Relaxed crystal structures

PtCu3 (Pm-3m), relaxed in r2SCAN+rVV10:
{"group": "Pm-3m", "cell": {"a": 3.669}, "sites": [["Pt", "1a", 0, 0, 0], ["Cu", "3c", 0, 0.5, 0.5]]}

CaPt (Pm-3m), relaxed in r2SCAN+rVV10:
{"group": "Pm-3m", "cell": {"a": 3.444}, "sites": [["Ca", "1a", 0, 0, 0], ["Pt", "1b", 0.5, 0.5, 0.5]]}

Ca3PtN (Pm-3m), relaxed in r2SCAN+rVV10:
{"group": "Pm-3m", "cell": {"a": 4.714}, "sites": [["Pt", "1a", 0, 0, 0], ["N", "1b", 0.5, 0.5, 0.5], ["Ca", "3c", 0, 0.5, 0.5]]}

PtAu3 (Pm-3m), relaxed in r2SCAN+rVV10:
{"group": "Pm-3m", "cell": {"a": 4.052}, "sites": [["Pt", "1a", 0, 0, 0], ["Au", "3c", 0, 0.5, 0.5]]}

LiPt (Pm-3m), relaxed in r2SCAN+rVV10:
{"group": "Pm-3m", "cell": {"a": 2.909}, "sites": [["Li", "1a", 0, 0, 0], ["Pt", "1b", 0.5, 0.5, 0.5]]}

Pt3PbH (Pm-3m), relaxed in r2SCAN+rVV10:
{"group": "Pm-3m", "cell": {"a": 4.147}, "sites": [["Pb", "1a", 0, 0, 0], ["H", "1b", 0.5, 0.5, 0.5], ["Pt", "3c", 0, 0.5, 0.5]]}

Pt4H (Pm-3m), relaxed in r2SCAN+rVV10:
{"group": "Pm-3m", "cell": {"a": 3.988}, "sites": [["Pt", "1a", 0, 0, 0], ["H", "1b", 0.5, 0.5, 0.5], ["Pt", "3c", 0, 0.5, 0.5]]}

Pt3Tl (Pm-3m), relaxed in r2SCAN+rVV10:
{"group": "Pm-3m", "cell": {"a": 4.045}, "sites": [["Tl", "1a", 0, 0, 0], ["Pt", "3c", 0, 0.5, 0.5]]}

Yb3PtN (Pm-3m), relaxed in r2SCAN+rVV10:
{"group": "Pm-3m", "cell": {"a": 4.621}, "sites": [["Pt", "1a", 0, 0, 0], ["N", "1b", 0.5, 0.5, 0.5], ["Yb", "3c", 0, 0.5, 0.5]]}
